Relaxed structures: I4/mmm In(110) on Fd-3m YPt2(100)

5 cells of In(110) on 2 of YPt2(100), with [1-13] along [001]; the film is strained by +3.2% and +2.3% in the plane and −4.3% along its normal. The learned potential PET-MAD placed the film on the substrate, for up to three pairs of terminations. DFT then relaxed up to 6 Å on each side of the interface, with the rest of the substrate held and the rest of the film rigid, and the same atoms of each slab alone.

The interface (In25Pt28Y14), relaxed in r2SCAN+rVV10:
67
Lattice="5.3971 5.3971 0 -5.3971 5.3971 0 0 0 35.84" pbc="T T F"
Pt -0.001 3.513 6.529
Pt -0.001 8.911 6.529
Y -2.697 8.039 7.039
Y 2.7 8.039 7.039
Pt -4.101 5.46 7.924
Pt -1.303 5.458 7.922
Pt 1.297 5.46 7.924
Pt 4.094 5.458 7.922
Y 0.003 2.597 9.021
Y 0.003 7.994 9.021
Pt -2.701 4.079 9.821
Pt 2.697 4.079 9.821
Pt -2.699 6.759 9.816
Pt 2.698 6.759 9.816
Y 0 5.351 10.815
Y 0 10.748 10.815
Pt -1.349 2.699 11.728
Pt 1.349 2.698 11.728
Pt -1.349 8.096 11.728
Pt 1.349 8.096 11.728
Y -2.699 5.397 12.682
Y 2.698 5.397 12.682
Pt 0 1.349 13.636
Pt 0 4.048 13.636
Pt 0 6.746 13.636
Pt 0 9.445 13.636
Y 2.687 2.711 14.623
Y 2.667 8.109 14.632
Pt -1.404 5.401 15.505
Pt 3.991 5.39 15.493
Pt -4.103 5.426 15.562
Pt 1.295 5.39 15.59
Y -0.009 2.707 16.405
Y -0.026 8.092 16.444
Pt -2.765 4.067 17.43
Pt -2.726 6.777 17.438
Pt 2.693 6.775 17.416
Pt 2.701 4.066 17.482
Y -0.012 0.02 18.294
Y -0.013 5.385 18.326
Pt -1.076 2.751 19.194
Pt -1.1 8.028 19.305
In 1.529 2.734 19.607
In 1.523 8.086 19.551
In -2.653 5.422 20.065
In 2.85 5.522 20.106
In -0.286 9.647 21.554
In -0.499 3.681 21.75
In -0.861 6.754 22.121
In 2.334 7.839 22.613
In -4.139 6.464 22.79
In 2.15 4.545 22.929
In -0.044 3.315 25.072
In -3.282 4.395 25.072
In 4.274 5.474 25.072
In 1.036 6.554 25.072
In -2.203 7.633 25.072
In 1.037 1.151 27.306
In -2.202 2.231 27.306
In 2.116 4.389 27.306
In -1.122 5.469 27.306
In -0.043 8.707 27.306
In -0.043 3.314 29.541
In -3.281 4.393 29.541
In 4.275 5.473 29.541
In 1.037 6.552 29.541
In -2.201 7.632 29.541

The strained slab of I4/mmm In(110) alone (In25), relaxed in r2SCAN+rVV10:
25
Lattice="5.3971 5.3971 0 -5.3971 5.3971 0 0 0 22.4" pbc="T T F"
In -0.442 3.411 6.505
In -3.673 4.5 6.513
In 3.889 5.582 6.509
In 0.634 6.67 6.506
In -2.589 7.736 6.505
In 0.66 1.262 8.894
In 1.73 4.499 8.87
In -1.5 5.573 8.89
In 2.811 7.731 8.891
In -0.428 8.817 8.897
In -0.386 3.404 11.211
In -3.624 4.484 11.211
In 3.932 5.563 11.211
In 0.693 6.643 11.211
In -2.545 7.722 11.211
In 0.695 1.24 13.445
In 1.774 4.478 13.445
In -1.464 5.558 13.445
In 2.853 7.716 13.445
In -0.385 8.796 13.445
In -0.385 3.403 15.68
In -3.623 4.482 15.68
In 3.933 5.562 15.68
In 0.695 6.641 15.68
In -2.543 7.721 15.68

The interface (In25Pt28Y14), relaxed in r2SCAN+rVV10:
67
Lattice="5.3971 5.3971 0 -5.3971 5.3971 0 0 0 38.4" pbc="T T F"
Y -3.076 5.404 7.658
Y 2.321 5.404 7.658
Pt 0.07 1.44 8.512
Pt 0.057 3.978 8.506
Pt 0.07 6.837 8.512
Pt 0.057 9.375 8.506
Y 2.628 2.708 9.56
Y 2.628 8.105 9.56
Pt -1.589 5.407 10.138
Pt 3.808 5.407 10.138
Pt -4.287 5.396 10.551
Pt 1.11 5.396 10.551
Y -0.059 2.698 11.398
Y -0.059 8.095 11.398
Pt -2.673 4.074 12.283
Pt 2.724 4.074 12.283
Pt -2.68 6.758 12.261
Pt 2.717 6.758 12.261
Y 0 0 13.23
Y 0 5.397 13.23
Pt -1.349 2.699 14.184
Pt 1.349 2.698 14.184
Pt -1.349 8.096 14.184
Pt 1.349 8.096 14.184
Y -2.679 5.391 15.186
Y 2.699 5.394 15.184
Pt 0.001 1.218 15.944
Pt 0.036 6.633 15.997
Pt -0.022 9.307 16.095
Pt -0.004 3.928 16.232
Y -2.605 2.724 17.202
Y 2.618 2.743 17.192
Pt -4.029 5.336 17.809
Pt 4.055 5.359 17.853
Pt -1.365 5.523 17.992
Pt 1.389 5.468 18.024
Y 0.036 7.85 19.297
Y -0.016 3.388 19.503
Pt -2.982 6.893 19.787
Pt 2.971 6.877 19.831
Pt -2.885 4.148 19.912
Pt 2.955 4.109 19.997
In 0.029 0.21 20.391
In -1.439 5.742 21.718
In 1.518 5.576 21.778
In -2.386 2.832 22.228
In 1.587 2.31 22.294
In -1.054 9.065 22.419
In -0.059 3.946 24.208
In 3.984 6.079 24.247
In -3.4 5.272 24.251
In 0.62 7.377 24.271
In 0.819 1.91 26.533
In -2.419 2.989 26.533
In 1.898 5.148 26.533
In -1.34 6.227 26.533
In -0.26 9.466 26.533
In 2.979 2.984 28.767
In -0.259 4.063 28.767
In -3.498 5.143 28.767
In 4.058 6.222 28.767
In 0.82 7.302 28.767
In 0.82 1.908 31.002
In -2.418 2.988 31.002
In 1.9 5.147 31.002
In -1.339 6.226 31.002
In -0.259 9.464 31.002

The interface (In25Pt28Y14), relaxed in r2SCAN+rVV10:
67
Lattice="5.3971 5.3971 0 -5.3971 5.3971 0 0 0 35.84" pbc="T T F"
Pt 0.001 1.44 6.607
Pt 0.001 3.992 6.586
Pt 0.001 6.837 6.607
Pt 0.001 9.389 6.586
Y -2.699 2.71 7.15
Y 2.698 2.71 7.15
Pt -4.057 5.398 8.407
Pt -1.336 5.395 8.409
Pt 1.34 5.398 8.407
Pt 4.061 5.395 8.409
Y 0.003 2.704 9.235
Y 0.003 8.101 9.235
Pt -2.697 6.759 10.247
Pt 2.7 6.759 10.247
Pt -2.7 4.05 10.259
Pt 2.697 4.05 10.259
Y 0.001 0.001 11.197
Y 0.001 5.398 11.197
Pt -1.349 2.699 12.133
Pt 1.349 2.698 12.133
Pt -1.349 8.096 12.133
Pt 1.349 8.096 12.133
Y -2.699 5.397 13.087
Y 2.698 5.397 13.087
Pt 0.006 1.35 14.026
Pt 0.01 4.047 14.029
Pt -0.034 6.74 14.029
Pt -0.025 9.45 14.028
Y 2.682 2.692 15.003
Y 2.68 8.097 15.042
Pt -4.009 5.378 15.912
Pt 1.385 5.426 15.913
Pt -1.322 5.354 15.975
Pt 4.074 5.434 15.965
Y -0.042 8.094 16.748
Y -0.018 2.705 16.76
Pt 2.713 4.021 17.828
Pt -2.745 4.045 17.914
Pt 2.674 6.747 17.906
Pt -2.676 6.76 17.859
Y -5.357 5.412 18.599
Y -0.028 5.38 18.62
In 1.005 8.061 19.827
In -1.299 2.704 19.907
In 1.597 2.707 19.93
In 2.848 5.37 20.369
In -2.669 5.332 20.523
In -0.566 6.62 22.131
In -0.339 9.696 22.1
In 1.096 1.432 22.661
In -2.474 2.673 22.797
In 1.677 4.606 22.884
In -0.356 3.619 24.951
In -3.594 4.699 24.951
In 3.962 5.778 24.951
In 0.724 6.857 24.951
In -2.515 7.937 24.951
In 0.725 1.455 27.185
In -2.513 2.535 27.185
In 1.804 4.693 27.185
In -1.434 5.773 27.185
In -0.355 9.011 27.185
In -0.355 3.618 29.42
In -3.593 4.697 29.42
In 3.963 5.777 29.42
In 0.725 6.856 29.42
In -2.513 7.936 29.42
